Relaxed point defects in TiNb5C6 (C2/m)

Each is one defect in a periodic cell, named by the atoms that it adds and removes. Nearby atoms may have rearranged, and its site needn't be the most stable one. Unless it was free, the lattice is the bulk crystal's, which may come from another functional.

One C vacancy (C35Nb30Ti6), relaxed in r2SCAN:
71
Lattice="3.6503 0 -10.2889 -4.5389 -4.7297 -10.2994 -9.0777 0 -20.5988" pbc="T T T"
C -9.993 -4.726 -37.313
Ti -11.779 -4.727 -36.024
C -8.13 -4.726 -34.757
Nb -9.994 -4.724 -33.486
Nb -7.256 -3.172 -33.434
C -11.826 -4.728 -32.157
C -9.062 -3.173 -32.153
C -6.322 -1.556 -32.16
Nb -10.803 -3.154 -30.953
Ti -5.473 -0.08 -30.958
C -9.957 -4.729 -29.628
C -7.257 -3.169 -29.6
Nb -9.115 -3.164 -28.331
Nb -6.323 -1.521 -28.331
C -8.181 -4.723 -27.019
C -10.877 -3.177 -27.022
C -5.425 -3.17 -27.022
C -8.148 -1.566 -27.026
Nb -7.246 -3.153 -25.77
Ti -9.987 -4.705 -25.741
Nb -9.988 -1.599 -25.746
Nb -4.543 -1.569 -25.725
C -6.319 -4.726 -24.474
C -9.092 -3.173 -24.462
C -3.621 -3.171 -24.47
C -6.357 -1.558 -24.469
Nb -2.7 -4.707 -23.167
Nb -5.452 -3.175 -23.15
Nb -8.15 -1.554 -23.186
Nb -2.708 -1.595 -23.162
C -4.553 -4.723 -21.863
C -7.239 -3.171 -21.876
C -1.781 -3.175 -21.857
C -4.519 -1.567 -21.871
C -1.817 -0.009 -21.848
Nb -3.577 -3.156 -20.581
Nb -9.051 -3.149 -20.585
Nb -6.362 -1.543 -20.585
Nb -0.937 -1.509 -20.648
Ti -3.633 -0.018 -20.573
C -2.677 -4.725 -19.323
C -5.453 -3.168 -19.324
C -2.717 -1.556 -19.316
C -8.18 -1.546 -19.323
Nb -7.284 -3.162 -18.043
Nb -1.884 -3.165 -17.954
Nb -4.511 -1.54 -18.038
Nb -7.215 -0.066 -17.962
Nb -1.779 -0.033 -18.03
C -3.6 -3.171 -16.734
C -0.878 -1.557 -16.72
C -6.343 -1.546 -16.734
Nb 0.024 -3.15 -15.496
Nb -5.428 -3.144 -15.475
Nb -2.687 -1.578 -15.42
Ti 0.003 -0.006 -15.428
C -4.515 -4.724 -14.186
C -1.819 -3.174 -14.164
C -4.549 -1.563 -14.177
C 0.917 -1.564 -14.152
Nb -0.912 -1.566 -12.883
Nb -3.611 -0.016 -12.884
Nb -3.637 -3.169 -12.813
C -2.711 -1.562 -11.563
Nb 0.911 -1.557 -10.279
Ti -1.826 -0.035 -10.28
C -0.921 -1.558 -9.022
C -3.604 -0.011 -9.03
Nb -2.692 -1.509 -7.669
Nb 0.015 -0.027 -7.74
C -1.841 -0.008 -6.433
